Relaxed point defects in AgInMg2Se4 (Pmn21)

Each is one defect in a periodic cell, named by the atoms that it adds and removes. Nearby atoms may have rearranged, and its site needn't be the most stable one. Unless it was free, the lattice is the bulk crystal's, which may come from another functional.

Se in place of one Mg atom (Ag6In6Mg11Se25, charge +2), relaxed in r2SCAN:
48
Lattice="0 7.2989 -6.9513 8.5807 0 -6.9513 -8.5807 -7.2989 -6.9513" pbc="T T T"
Se 0.025 -1.32 -18.236
Ag -0.047 1.17 -17.333
Se -0.007 -6.111 -14.755
Se -2.112 -2.441 -14.826
Se -4.282 1.266 -14.8
Se 4.255 1.34 -14.802
Se 6.456 4.854 -14.786
Se 2.182 -2.387 -14.731
Se 0.007 1.204 -14.708
Mg -2.18 -4.822 -13.883
Ag -4.279 -1.246 -13.854
Mg 2.129 2.444 -13.871
Mg -2.095 2.478 -13.879
In -0.078 -1.228 -13.834
Se 2.128 -4.854 -11.321
Se -2.167 -4.837 -11.311
Se -0.018 -1.319 -11.271
Se 2.158 2.435 -11.313
Se -2.171 2.468 -11.327
Se 6.405 2.456 -11.33
Se -4.292 -1.24 -11.201
Se 4.309 -1.213 -11.213
Se 4.291 6.054 -11.218
In -4.318 -6.066 -10.561
Mg -6.424 -2.463 -10.466
Mg 6.439 4.868 -10.462
Mg -2.152 -2.43 -10.394
Mg 2.161 -2.32 -10.418
In -4.213 1.214 -10.426
Ag -0.017 1.196 -10.378
In 4.286 1.266 -10.421
Mg 2.147 4.849 -10.437
Se 2.118 -2.471 -7.864
Se 2.155 4.838 -7.858
Se -2.103 -2.445 -7.835
Se 4.313 1.314 -7.82
Se 0.002 1.221 -7.734
Se -6.419 -4.851 -6.952
Mg -2.137 2.422 -6.958
Mg 2.152 2.411 -6.986
In 0.025 -1.24 -6.937
Ag 4.268 -1.194 -6.927
Ag -4.196 -1.114 -6.902
In 0.029 5.937 -6.926
Se 2.142 2.442 -4.389
Se 0.012 -1.338 -4.337
Mg -2.141 -2.411 -3.46
Ag -0.039 1.176 -3.508

Se in place of one Mg atom (Ag6In6Mg11Se25, charge -2), loosely relaxed in r2SCAN:
48
Lattice="0 7.2989 -6.9513 8.5807 0 -6.9513 -8.5807 -7.2989 -6.9513" pbc="T T T"
Se 0.042 -1.324 -18.152
Ag 0.2 1.326 -17.286
Se 0.696 -4.529 -14.689
Se -2.316 -2.193 -14.744
Se 2.189 -2.159 -14.69
Se 4.306 1.278 -14.703
Se 6.459 4.661 -14.74
Se -0.003 1.319 -14.625
Mg -1.85 -4.642 -13.976
In -0.044 -1.211 -13.918
Mg -2.198 2.423 -13.89
Ag -4.379 -0.754 -13.757
Mg 2.177 2.417 -13.845
Se 2.288 -4.917 -11.503
Se -2.044 -4.863 -11.384
Se 0.029 -1.351 -11.288
Se -2.158 2.376 -11.289
Se 2.254 2.426 -11.251
Se 6.446 2.458 -11.283
Se 4.344 6.078 -11.215
Se -4.315 -1.277 -11.136
Se 4.37 -1.264 -11.058
Mg 2.168 -2.599 -10.519
Mg -2.138 -2.466 -10.463
In -4.142 -6.034 -10.354
In -4.356 1.229 -10.376
Ag 0.025 1.159 -10.377
Mg 2.237 4.863 -10.369
In 4.368 1.225 -10.306
Mg 6.471 4.879 -10.347
Mg -6.461 -2.534 -10.249
Se 7.957 0.655 -8.174
Se -4.386 -5.68 -7.861
Se 2.22 -2.497 -7.904
Se -2.079 -2.441 -7.866
Se 2.206 4.876 -7.791
Se 0.08 1.175 -7.693
Se 4.384 1.412 -7.735
In 0.088 -1.349 -7.016
Ag 4.36 -1.142 -6.942
Mg -2.111 2.296 -6.896
Mg 2.22 2.453 -6.946
In 0.008 5.884 -6.84
Ag -4.141 -1.178 -6.734
Se 0.064 -1.503 -4.421
Se 2.295 2.436 -4.402
Ag 0.121 1.099 -3.795
Mg -2.077 -2.536 -3.41

Se in place of one Mg atom (Ag6In6Mg11Se25, charge +1, atomic moments summing to 0.7 μB), relaxed in r2SCAN:
48
Lattice="0 7.2989 -6.9513 8.5807 0 -6.9513 -8.5807 -7.2989 -6.9513" pbc="T T T"
Se 0.038 -1.346 -18.246
Ag -0.105 1.136 -17.319
Se -0.113 -6.189 -14.764
Se -2.051 -2.458 -14.825
Se 2.232 -2.299 -14.777
Se -4.312 1.293 -14.774
Se 4.271 1.352 -14.82
Se 6.473 4.819 -14.797
Se -0.001 1.255 -14.693
Mg -2.192 -4.854 -13.9
Ag -4.208 -1.193 -13.915
In 0.004 -1.197 -13.89
Mg -2.17 2.446 -13.938
Mg 2.14 2.454 -13.895
Se 1.681 -4.634 -13.687
Se -2.173 2.463 -11.362
Se -2.18 -4.844 -11.339
Se 0.003 -1.312 -11.306
Se 2.167 2.432 -11.328
Se 6.413 2.442 -11.331
Se 2.12 -4.86 -11.207
Se -4.276 -1.251 -11.236
Se 4.314 -1.224 -11.202
Se 4.31 6.059 -11.213
Mg -6.401 -2.477 -10.457
In -4.217 1.203 -10.459
Mg 6.448 4.86 -10.456
In -4.285 -6.07 -10.421
Mg -2.131 -2.436 -10.438
Mg 2.151 -2.337 -10.408
Ag -0.03 1.202 -10.388
In 4.288 1.258 -10.43
Mg 2.175 4.843 -10.432
Se -2.077 -2.446 -7.871
Se 2.18 4.819 -7.851
Se 2.152 -2.444 -7.85
Se 4.284 1.314 -7.837
Se 0.007 1.212 -7.734
Mg -2.136 2.403 -6.957
Mg 2.147 2.407 -6.954
In 0.035 -1.257 -6.947
Ag 4.326 -1.182 -6.916
Ag -4.121 -1.088 -6.884
In 0.045 5.917 -6.936
Se 2.179 2.422 -4.372
Se 0.022 -1.37 -4.348
Mg -2.136 -2.437 -3.469
Ag -0.002 1.151 -3.532

Se in place of one Mg atom (Ag6In6Mg11Se25, charge -1, atomic moments summing to 0.6 μB), loosely relaxed in r2SCAN:
48
Lattice="0 7.2989 -6.9513 8.5807 0 -6.9513 -8.5807 -7.2989 -6.9513" pbc="T T T"
Se 0.037 -1.331 -18.219
Ag 0.109 1.236 -17.3
Se -2.169 -2.332 -14.815
Se 4.295 1.273 -14.764
Se 6.444 4.707 -14.785
Se 2.174 -2.306 -14.747
Se 0.026 1.28 -14.65
Se 0.908 -4.67 -14.144
Mg -1.988 -4.725 -13.882
In 0.002 -1.211 -13.912
Ag -4.24 -0.898 -13.871
Mg -2.165 2.408 -13.93
Mg 2.185 2.431 -13.884
Se 2.218 -4.859 -11.361
Se -2.09 -4.851 -11.326
Se 0.031 -1.319 -11.297
Se -2.147 2.411 -11.331
Se 2.226 2.44 -11.293
Se 6.422 2.46 -11.319
Se -4.263 -1.241 -11.206
Se 4.319 6.094 -11.217
Se 4.337 -1.231 -11.125
Mg 2.161 -2.496 -10.452
Mg -6.393 -2.447 -10.373
Mg -2.116 -2.438 -10.44
Ag 0.018 1.189 -10.37
In -4.311 1.252 -10.439
Mg 2.215 4.858 -10.395
Mg 6.444 4.886 -10.433
In -4.186 -6.037 -10.329
In 4.33 1.25 -10.343
Se 8.06 0.783 -8.056
Se 2.198 -2.459 -7.861
Se -2.068 -2.445 -7.857
Se -4.355 -5.764 -7.828
Se 4.347 1.389 -7.762
Se 2.225 4.856 -7.812
Se 0.06 1.2 -7.698
In 0.068 -1.305 -6.976
Ag 4.352 -1.139 -6.93
Mg -2.138 2.32 -6.936
Mg 2.196 2.438 -6.919
In 0.02 5.825 -6.901
Ag -4.183 -1.188 -6.82
Se 0.044 -1.432 -4.377
Se 2.253 2.456 -4.358
Ag 0.074 1.145 -3.701
Mg -2.115 -2.5 -3.464

Se in place of one In atom (Ag6In5Mg12Se25, charge +1), relaxed in r2SCAN:
48
Lattice="0 7.2989 -6.9513 8.5807 0 -6.9513 -8.5807 -7.2989 -6.9513" pbc="T T T"
Se 0.01 -1.313 -18.256
Ag -0.015 1.196 -17.369
Se 2.165 -2.409 -14.768
Se -4.316 1.335 -14.789
Se 4.303 1.329 -14.767
Se 6.462 4.849 -14.792
Se 0.008 -6.076 -14.705
Se -2.145 -2.41 -14.742
Se -0.004 1.219 -14.737
Mg -2.128 -4.916 -13.896
Se 0.01 -1.312 -13.91
Mg -2.172 2.393 -13.883
Mg 2.165 2.431 -13.901
Ag -4.362 -1.164 -13.846
Se -2.175 -4.851 -11.33
Se 2.167 -4.845 -11.317
Se 0.013 -1.304 -11.331
Se -2.166 2.449 -11.321
Se 2.159 2.438 -11.331
Se 6.411 2.474 -11.307
Se -4.286 -1.21 -11.189
Se 4.321 -1.212 -11.225
Se 4.299 6.08 -11.215
Mg -6.434 -2.419 -10.459
Mg 6.442 4.894 -10.454
In -4.31 -6.044 -10.442
Mg -2.175 -2.453 -10.438
Mg 2.207 -2.434 -10.446
Ag -0.015 1.192 -10.362
In -4.287 1.272 -10.411
In 4.29 1.265 -10.432
Mg 2.16 4.86 -10.442
Se -2.084 -2.513 -7.863
Se 2.108 -2.461 -7.877
Se 2.122 4.832 -7.862
Se 4.291 1.342 -7.83
Se -0.001 1.199 -7.729
In 0.006 6.041 -6.964
Mg -6.454 -4.895 -6.934
In 0.004 -1.271 -6.931
Ag -4.188 -1.186 -6.937
Ag 4.274 -1.186 -6.939
Mg -2.13 2.44 -6.939
Mg 2.138 2.424 -6.949
Se 2.158 2.462 -4.366
Se 0.011 -1.335 -4.342
Mg -2.137 -2.431 -3.466
Ag -0.02 1.18 -3.467

Ag in place of one Se atom (Ag7In6Mg12Se23, charge +1), loosely relaxed in r2SCAN:
48
Lattice="0 7.2989 -6.9513 8.5807 0 -6.9513 -8.5807 -7.2989 -6.9513" pbc="T T T"
Se 0.023 -1.389 -18.256
Ag -0.49 0.929 -17.253
Ag 1.638 2.573 -16.569
Se -2.12 -2.415 -14.821
Se 2.209 -2.409 -14.823
Se -4.256 1.294 -14.838
Se 6.505 4.763 -14.788
Se 4.312 1.307 -14.73
Se -0.057 -6.114 -14.619
Se 0.054 1.238 -14.638
In 0.046 -1.308 -13.956
Mg -2.165 -4.828 -13.948
Mg -2.158 2.439 -13.854
Ag -4.265 -1.182 -13.793
Mg 2.276 2.382 -13.674
Se -2.147 -4.692 -11.373
Se 0.079 -1.374 -11.351
Se -2.239 2.414 -11.295
Se 6.421 2.44 -11.28
Se 4.318 6.052 -11.268
Se 4.43 -1.198 -11.215
Se -4.241 -0.997 -11.183
Se 2.138 2.419 -11.149
In -4.126 -6.091 -10.48
Mg -6.296 -2.256 -10.456
Mg 2.292 -2.248 -10.452
In -4.622 1.569 -10.494
Mg -2.153 -2.263 -10.411
Ag -0.117 1.1 -10.353
Mg 6.433 4.847 -10.439
In 4.311 1.257 -10.347
Mg 2.21 4.862 -10.34
Mg -6.514 -4.91 -8.246
Se -2.06 -2.486 -7.855
Se 2.1 -2.538 -7.858
Se 2.17 4.82 -7.76
Se 0.038 1.187 -7.684
Se 4.268 1.296 -7.737
Ag 4.337 -1.266 -6.994
In 0.012 5.991 -6.962
In 0.013 -1.277 -6.897
Ag -4.158 -1.172 -6.929
Mg -2.137 2.355 -6.911
Mg 2.128 2.411 -6.841
Se 0.077 -1.354 -4.303
Se 2.224 2.482 -4.165
Mg -2.059 -2.497 -3.46
Ag -0.046 1.135 -3.393

Ag in place of one Se atom (Ag7In6Mg12Se23, charge +3), loosely relaxed in r2SCAN:
48
Lattice="0 7.2989 -6.9513 8.5807 0 -6.9513 -8.5807 -7.2989 -6.9513" pbc="T T T"
Se 0.038 -1.366 -18.237
Ag -0.002 1.228 -18.168
Se -2.223 -2.552 -14.927
Se -4.268 1.177 -14.918
Se 4.314 1.183 -14.826
Se 6.477 4.746 -14.827
Se -0.043 -6.136 -14.746
Mg -2.235 -4.986 -14.012
In -0.006 -1.994 -13.894
Ag -4.256 -1.228 -13.837
Mg 2.724 2.771 -13.76
Se -2.208 -4.787 -11.451
Se 2.247 -4.826 -11.5
Se -0.019 -1.314 -11.452
Se 6.417 2.364 -11.406
Se 4.41 6.066 -11.358
Se 4.215 -1.205 -11.307
Se -2.206 2.468 -11.338
Se 2.168 2.504 -11.334
Se -4.323 -1.247 -11.245
In -4.264 -6.065 -10.572
Mg 2.116 -2.45 -10.571
Mg 6.471 4.774 -10.563
Mg -6.414 -2.545 -10.541
Mg -2.17 -2.405 -10.547
In -4.335 1.211 -10.467
Ag -0.025 1.151 -10.51
In 4.282 1.244 -10.474
Mg 2.319 4.972 -10.488
Ag 0.029 3.623 -9.211
Se -2.048 -2.457 -7.991
Se 2.064 -2.483 -8.018
Se -6.354 -2.552 -7.948
Se 4.241 1.209 -7.897
Se 2.125 4.798 -7.882
Se 0.046 1.114 -7.81
Mg -6.408 -5.037 -7.133
Ag -4.186 -1.341 -6.959
Ag 4.197 -1.286 -7.034
Mg -2.108 2.273 -7.008
Mg 2.167 2.349 -6.964
In 0.023 -1.345 -6.925
In -0.002 6.032 -6.918
Mg -2.743 -4.522 -6.818
Se 2.125 2.336 -4.413
Se 0.007 -1.459 -4.343
Mg -2.296 -2.362 -3.527
Ag -0.055 1.064 -3.494

Ag in place of one Se atom (Ag7In6Mg12Se23, charge -1), loosely relaxed in r2SCAN:
48
Lattice="0 7.2989 -6.9513 8.5807 0 -6.9513 -8.5807 -7.2989 -6.9513" pbc="T T T"
Se -0.006 -1.346 -18.309
Ag 0.004 1.164 -17.391
Se 2.068 -2.463 -14.851
Se 6.465 4.844 -14.853
Se -2.074 -2.469 -14.84
Se 0.005 1.179 -14.759
Se -4.264 1.303 -14.764
Se 4.266 1.312 -14.759
Se 0.024 -6.094 -14.745
Mg -2.102 -4.844 -13.957
Ag -4.237 -1.251 -13.96
Mg -2.075 2.367 -13.907
Mg 2.069 2.368 -13.891
In -0.001 -1.286 -13.618
Se -2.155 -4.818 -11.355
Se 2.164 -4.806 -11.367
Se -4.308 -1.202 -11.267
Se -2.173 2.369 -11.305
Se 2.18 2.389 -11.298
Se 6.423 2.427 -11.293
Se 4.3 -1.238 -11.161
Se 4.292 6.061 -11.172
Ag -0.018 -0.99 -10.957
Mg 2.03 4.909 -10.51
In -4.27 -6.054 -10.419
Mg -6.445 -2.43 -10.435
In 4.316 1.244 -10.382
In -4.333 1.25 -10.405
Mg 6.437 4.849 -10.424
Mg -2.343 -2.517 -10.247
Mg 2.303 -2.519 -10.231
Ag -0.001 1.739 -9.996
In -0.027 -1.225 -8.254
Se 2.13 4.846 -7.906
Se 4.302 1.33 -7.786
Se -2.286 -2.512 -7.72
Se 2.231 -2.508 -7.706
Se 0.007 1.296 -7.442
Mg -6.419 -4.845 -7.026
In 0.012 6.028 -7.003
Ag -4.455 -1.194 -6.855
Ag 4.382 -1.161 -6.859
Mg -2.194 2.467 -6.919
Mg 2.192 2.48 -6.901
Se -0.004 -1.454 -4.639
Se 2.178 2.437 -4.323
Mg -2.02 -2.413 -3.553
Ag 0.009 0.883 -3.529

Ag in place of one Se atom (Ag7In6Mg12Se23, charge -3), relaxed in r2SCAN:
48
Lattice="0 7.2989 -6.9513 8.5807 0 -6.9513 -8.5807 -7.2989 -6.9513" pbc="T T T"
Se -0.06 -1.3 -18.315
Ag -0.122 1.164 -17.417
Se 2.059 -2.29 -14.973
Se -0.069 -6.093 -14.769
Se -2.082 -2.367 -14.793
Se 0.058 1.377 -14.819
Se 6.493 4.763 -14.802
Se 4.377 1.213 -14.48
Mg -2.1 -4.736 -13.857
Mg -2.075 2.469 -13.886
Ag -4.219 -1.127 -13.845
Mg 2.217 2.377 -13.783
In 0.028 -1.016 -13.613
Se 1.222 -4.245 -11.688
Se -2.364 -4.713 -11.265
Se -1.905 2.328 -11.349
Se -4.356 -0.909 -11.192
Se 2.181 2.305 -11.185
Se 6.449 2.469 -11.224
Ag 0.158 -1.98 -11.132
Se 4.261 6.101 -11.12
Se 4.447 -1.349 -11.033
Ag 0.035 0.662 -10.772
Mg -6.403 -2.281 -10.529
In -4.433 -5.994 -10.36
In 4.36 1.167 -10.374
Mg 2.063 4.829 -10.41
Mg 6.408 4.894 -10.363
In -4.364 1.721 -10.278
Mg -2.515 -2.34 -10.199
Mg 2.827 -3.108 -10.077
In 0.046 -1.291 -8.514
Se 0.045 1.266 -7.776
Se 4.35 1.364 -7.752
Se 2.168 4.861 -7.807
Se -4.38 -5.862 -7.749
Se 2.278 -2.5 -7.663
Se -2.254 -2.416 -7.689
Mg -6.597 -4.642 -7.114
In -0.007 6.036 -7.016
Mg 2.132 2.402 -6.944
Ag 4.43 -1.141 -6.84
Mg -2.066 2.338 -6.849
Ag -4.469 -1.285 -6.702
Se 0.113 -1.421 -4.556
Se 2.069 2.528 -4.359
Mg -1.846 -2.542 -3.533
Ag -0.012 0.918 -3.528

Ag in place of one Se atom (Ag7In6Mg12Se23, charge +2, atomic moments summing to 0.5 μB), relaxed in r2SCAN:
48
Lattice="0 7.2989 -6.9513 8.5807 0 -6.9513 -8.5807 -7.2989 -6.9513" pbc="T T T"
Se 0.015 -1.321 -18.257
Ag -0.404 1.01 -17.211
Ag 1.849 2.537 -16.433
Se -4.269 1.298 -14.864
Se -2.128 -2.427 -14.849
Se 2.195 -2.415 -14.847
Se 6.508 4.762 -14.795
Se 4.262 1.284 -14.674
Se -0.064 -6.116 -14.641
Se 0.067 1.24 -14.622
Mg -2.167 -4.837 -13.964
In 0.029 -1.328 -13.99
Ag -4.26 -1.168 -13.879
Mg -2.177 2.432 -13.912
Mg 2.216 2.387 -13.583
Se -2.136 -4.728 -11.391
Se 0.015 -1.343 -11.378
Se -2.227 2.456 -11.328
Se 6.429 2.451 -11.303
Se 4.303 6.048 -11.276
Se 4.4 -1.169 -11.208
Se -4.253 -1.092 -11.248
Se 2.136 2.437 -11.091
In -4.14 -6.096 -10.509
Mg -6.352 -2.286 -10.478
Mg 6.437 4.868 -10.466
Mg -2.156 -2.334 -10.422
Mg 2.205 -1.991 -10.36
Ag -0.122 1.125 -10.37
In -4.372 1.352 -10.387
In 4.338 1.297 -10.327
Mg 2.205 4.891 -10.311
Mg -6.53 -4.919 -8.292
Se 2.126 -2.554 -7.855
Se -2.086 -2.477 -7.867
Se 0.028 1.168 -7.709
Se 4.263 1.285 -7.73
Se 2.158 4.814 -7.743
Ag 4.369 -1.256 -6.981
In 0.013 6.006 -6.96
In -0.01 -1.287 -6.905
Ag -4.202 -1.232 -6.9
Mg -2.116 2.371 -6.921
Mg 2.117 2.401 -6.848
Se 0.07 -1.367 -4.324
Se 2.202 2.464 -4.181
Mg -2.078 -2.45 -3.452
Ag -0.076 1.106 -3.399

Ag in place of one Mg atom (Ag7In6Mg11Se24, charge -1), relaxed in r2SCAN:
48
Lattice="0 7.2989 -6.9513 8.5807 0 -6.9513 -8.5807 -7.2989 -6.9513" pbc="T T T"
Se -0.007 -1.341 -18.269
Ag -0.031 1.174 -17.321
Se -2.093 -2.464 -14.8
Se 2.145 -2.365 -14.839
Se -4.24 1.286 -14.783
Se 4.313 1.338 -14.754
Se 6.464 4.823 -14.811
Se -0.038 -6.1 -14.731
Se 0.007 1.248 -14.656
Mg -2.118 -4.889 -13.925
In 0.04 -1.251 -13.925
Ag -4.275 -1.2 -13.884
Mg -2.154 2.42 -13.911
Mg 2.158 2.436 -13.917
Se -2.174 -4.846 -11.348
Se 0.013 -1.334 -11.306
Se -2.185 2.447 -11.325
Se 2.165 2.455 -11.328
Se 6.395 2.462 -11.335
Se 2.146 -4.862 -11.232
Se -4.275 -1.223 -11.211
Se 4.296 -1.221 -11.193
Se 4.295 6.071 -11.217
In -4.276 -6.044 -10.389
Mg 2.151 -2.458 -10.427
Mg -6.43 -2.421 -10.43
Mg -2.141 -2.437 -10.444
Ag -0.024 1.176 -10.403
In -4.326 1.259 -10.415
In 4.281 1.258 -10.428
Mg 2.16 4.87 -10.423
Mg 6.434 4.874 -10.42
Se -2.115 -2.451 -7.856
Se 2.107 4.837 -7.852
Se 2.137 -2.44 -7.842
Se 4.277 1.341 -7.831
Se 0.016 1.214 -7.731
In 0.005 -1.27 -6.959
Mg -2.124 2.427 -6.956
In -0.012 6.078 -6.972
Ag -6.436 -4.835 -6.93
Ag -4.287 -1.18 -6.907
Ag 4.316 -1.176 -6.925
Mg 2.143 2.441 -6.932
Se 0.004 -1.347 -4.359
Se 2.178 2.447 -4.366
Mg -2.149 -2.446 -3.48
Ag -0.027 1.178 -3.459

Ag in place of one In atom (Ag7In5Mg12Se24, charge -2), relaxed in r2SCAN:
48
Lattice="0 7.2989 -6.9513 8.5807 0 -6.9513 -8.5807 -7.2989 -6.9513" pbc="T T T"
Se 0.002 -1.327 -18.242
Ag -0.019 1.236 -17.283
Se -2.149 -2.504 -14.847
Se 2.149 -2.485 -14.832
Se -4.267 1.296 -14.762
Se 4.287 1.344 -14.784
Se 6.481 4.843 -14.817
Se 0.012 -6.085 -14.683
Se 0.005 1.26 -14.676
Mg -2.146 -4.813 -13.948
Ag -4.231 -1.252 -13.904
Ag -0.011 -1.279 -13.862
Mg -2.073 2.411 -13.937
Mg 2.079 2.404 -13.938
Se -2.189 -4.831 -11.353
Se 2.183 -4.846 -11.351
Se 6.399 2.45 -11.356
Se -2.178 2.465 -11.327
Se 2.168 2.465 -11.327
Se 0.008 -1.338 -11.203
Se -4.278 -1.225 -11.226
Se 4.29 -1.219 -11.195
Se 4.295 6.092 -11.207
In -4.276 -6.022 -10.404
Mg -6.408 -2.428 -10.364
Mg -2.097 -2.402 -10.413
Mg 2.098 -2.422 -10.426
Ag -0.026 1.139 -10.398
In -4.302 1.246 -10.443
In 4.276 1.26 -10.434
Mg 2.156 4.874 -10.439
Mg 6.427 4.858 -10.374
Se 2.098 4.841 -7.862
Se 2.175 -2.452 -7.833
Se -2.151 -2.435 -7.816
Se 4.284 1.303 -7.83
Se 0.016 1.229 -7.707
Mg -6.402 -4.805 -6.999
In 0.016 -1.287 -7.018
Mg -2.144 2.425 -6.975
Mg 2.159 2.436 -6.952
Ag -4.365 -1.207 -6.929
Ag 4.32 -1.191 -6.902
In 0.006 6.051 -6.921
Se 0.009 -1.335 -4.384
Se 2.175 2.452 -4.382
Mg -2.147 -2.427 -3.499
Ag -0.015 1.181 -3.445

Ag in place of one In atom (Ag7In5Mg12Se24, charge -1, atomic moments summing to 0.7 μB), relaxed in r2SCAN:
48
Lattice="0 7.2989 -6.9513 8.5807 0 -6.9513 -8.5807 -7.2989 -6.9513" pbc="T T T"
Se 0.005 -1.314 -18.258
Ag -0.024 1.222 -17.293
Se 2.094 -2.452 -14.868
Se -2.075 -2.509 -14.82
Se -4.278 1.323 -14.759
Se 4.292 1.331 -14.781
Se 6.488 4.848 -14.817
Se 0.005 -6.081 -14.693
Se 0.065 1.256 -14.683
Mg -2.157 -4.86 -13.924
Ag -4.189 -1.238 -13.909
Ag 0.005 -1.247 -13.859
Mg -2.063 2.37 -13.901
Mg 2.127 2.454 -13.918
Se -2.184 -4.841 -11.334
Se 2.169 -4.825 -11.339
Se 6.4 2.447 -11.348
Se -2.172 2.459 -11.315
Se 2.163 2.464 -11.321
Se -0.041 -1.325 -11.222
Se -4.284 -1.213 -11.23
Se 4.275 -1.223 -11.221
Se 4.311 6.075 -11.189
In -4.279 -6.039 -10.41
Mg -6.419 -2.431 -10.446
Mg -2.129 -2.417 -10.402
Mg 2.083 -2.395 -10.429
Ag -0.021 1.146 -10.391
In -4.306 1.265 -10.44
In 4.273 1.255 -10.442
Mg 6.452 4.848 -10.393
Mg 2.159 4.871 -10.432
Se -2.163 -2.478 -7.804
Se 2.151 -2.42 -7.84
Se 4.28 1.302 -7.836
Se 2.142 4.845 -7.847
Se 0.005 1.226 -7.71
Mg -6.444 -4.816 -6.976
In -0.007 -1.272 -6.986
Ag -4.371 -1.223 -6.964
Mg -2.141 2.433 -6.969
Mg 2.152 2.424 -6.954
Ag 4.325 -1.197 -6.895
In 0.02 6.051 -6.94
Se 0.005 -1.341 -4.366
Se 2.176 2.437 -4.38
Mg -2.158 -2.424 -3.498
Ag -0.021 1.174 -3.454

Mg in place of one Se atom (Ag6In6Mg13Se23, charge +2), loosely relaxed in r2SCAN:
48
Lattice="0 7.2989 -6.9513 8.5807 0 -6.9513 -8.5807 -7.2989 -6.9513" pbc="T T T"
Se 0.075 -1.307 -18.238
Ag -0.457 0.922 -17.012
Se -2.101 -2.415 -14.856
Se 4.228 1.411 -14.928
Se 2.226 -2.423 -14.815
Se -4.227 1.287 -14.83
Se 6.494 4.856 -14.762
Se 0 1.222 -14.512
Se 0.143 -5.971 -14.325
In 0.05 -1.306 -13.97
Mg -2.172 -4.779 -13.93
Ag -4.243 -1.195 -13.807
Mg 2.211 2.389 -13.795
Mg -2.172 2.451 -13.749
Mg 1.136 -5.088 -11.969
Se 0.121 -1.736 -11.374
Se 6.495 2.417 -11.364
Se -2.048 -4.725 -11.32
Se 4.349 5.988 -11.253
Se 4.393 -1.205 -11.225
Se -4.192 -1.047 -11.197
Se -2.277 2.337 -11.209
Se 2.135 2.336 -11.22
Se -6.257 -4.839 -11.15
In -4.807 1.542 -10.656
In -4.035 -6.185 -10.458
Mg -6.257 -2.255 -10.465
Mg 6.492 4.814 -10.475
Ag -0.086 0.882 -10.441
In 4.369 1.283 -10.413
Mg 2.198 4.784 -10.374
Mg -2.162 -2.279 -10.261
Mg 2.263 -1.799 -10.069
Mg -6.403 -4.879 -8.475
Se 4.313 1.341 -7.789
Se 2.192 4.819 -7.78
Se 2.095 -2.46 -7.673
Se -2.099 -2.445 -7.711
Se 0.027 1.176 -7.746
Ag 4.32 -1.18 -6.961
Ag -4.222 -1 -6.956
Mg -2.172 2.376 -7.043
In 0.052 5.972 -6.958
Mg 2.128 2.393 -6.91
In -0.01 -1.228 -6.771
Se 0.052 -1.322 -4.174
Mg -2.1 -2.538 -3.443
Ag 0.043 1.215 -3.395

Mg in place of one Se atom (Ag6In6Mg13Se23, charge +4), relaxed in r2SCAN:
48
Lattice="0 7.2989 -6.9513 8.5807 0 -6.9513 -8.5807 -7.2989 -6.9513" pbc="T T T"
Ag -0.017 1.243 -18.459
Se -0.072 -1.324 -18.126
Se -2.235 -2.56 -14.732
Se -4.291 1.148 -14.729
Se 6.384 4.635 -14.701
Se 4.376 1.137 -14.65
Se -0.108 -6.225 -14.521
Mg -2.281 -5.008 -13.846
Ag -4.381 -1.337 -13.773
In 0.013 -2.085 -13.731
Mg 3.184 3.02 -13.489
Se 2.187 -4.656 -11.264
Se 4.582 -1.167 -11.288
Se -2.186 2.421 -11.259
Se 2.231 2.421 -11.25
Se 6.468 2.461 -11.288
Se -2.242 -4.7 -11.205
Se -0.003 -1.466 -11.234
Se -4.566 -1.057 -11.172
Se 4.238 6.04 -11.18
Mg -2.467 -2.176 -10.547
Mg 2.454 -2.147 -10.532
Ag 0.017 1.144 -10.484
In -4.363 -6.088 -10.37
Mg -6.535 -2.502 -10.402
Mg 6.369 4.848 -10.401
In -4.331 1.343 -10.254
In 4.393 1.275 -10.346
Mg 2.151 4.819 -10.278
Mg 0.012 -3.801 -9.639
Se 1.919 -2.681 -8.041
Se -1.861 -2.594 -8.026
Se -6.342 -2.644 -7.804
Se 0.105 1.104 -7.831
Se 4.238 1.109 -7.763
Se 2.065 4.749 -7.738
Mg -6.467 -5.131 -6.972
Ag -4.129 -1.442 -6.951
Ag 4.269 -1.382 -6.859
Mg -1.986 2.208 -6.905
Mg 2.163 2.336 -6.893
In 0.084 -1.231 -6.79
In -0.087 5.834 -6.833
Mg -2.932 -4.4 -6.642
Se 2.135 2.404 -4.32
Se 0.062 -1.327 -4.245
Mg -2.031 -2.49 -3.342
Ag -0.023 1.184 -3.302

Mg in place of one Se atom (Ag6In6Mg13Se23, charge -2), relaxed in r2SCAN:
48
Lattice="0 7.2989 -6.9513 8.5807 0 -6.9513 -8.5807 -7.2989 -6.9513" pbc="T T T"
Se -0.023 -1.298 -18.264
Ag 0.066 1.279 -17.406
Se 2.145 -2.432 -14.935
Se -0.025 -6.209 -14.79
Se 0.082 1.148 -14.806
Se -1.994 -2.534 -14.704
Se 4.343 1.203 -14.624
Se -4.338 1.33 -14.625
Mg -1.973 2.379 -13.996
Mg 2.145 2.364 -13.982
Mg -2.092 -4.933 -13.871
Ag -4.165 -1.261 -13.886
In 0.164 -1.459 -13.399
Se 0.889 -3.941 -11.801
Mg 0.031 0.415 -11.352
Se -2.412 -4.986 -11.293
Se -1.875 2.216 -11.334
Se 2.131 2.201 -11.284
Se 4.434 -1.409 -11.217
Se -4.318 -1.093 -11.225
Se 6.389 2.401 -11.196
Se 4.304 5.969 -11.122
Mg -6.412 -2.385 -10.492
In 4.329 1.056 -10.372
In -4.503 1.544 -10.41
Mg 2.11 4.791 -10.44
In -4.478 -6.147 -10.283
Mg 2.75 -3.168 -10.33
Mg -2.593 -2.67 -10.278
Mg 6.477 4.821 -10.287
Ag 0.042 2.657 -9.426
In 0.078 -1.134 -8.885
Se 2.2 -2.536 -7.923
Se -2.082 4.72 -7.884
Se -2.035 -2.507 -7.85
Se 4.309 1.223 -7.772
Se 2.16 4.757 -7.834
Se 0.041 1.154 -7.33
Mg -6.59 -4.77 -6.991
In 0.007 5.959 -6.957
Ag -4.262 -1.343 -6.947
Ag 4.31 -1.296 -6.851
Mg -2.163 2.337 -6.824
Mg 2.202 2.364 -6.833
Se 0.122 -1.562 -4.59
Se 2.055 2.421 -4.266
Mg -1.912 -2.519 -3.574
Ag -0.073 0.785 -3.552
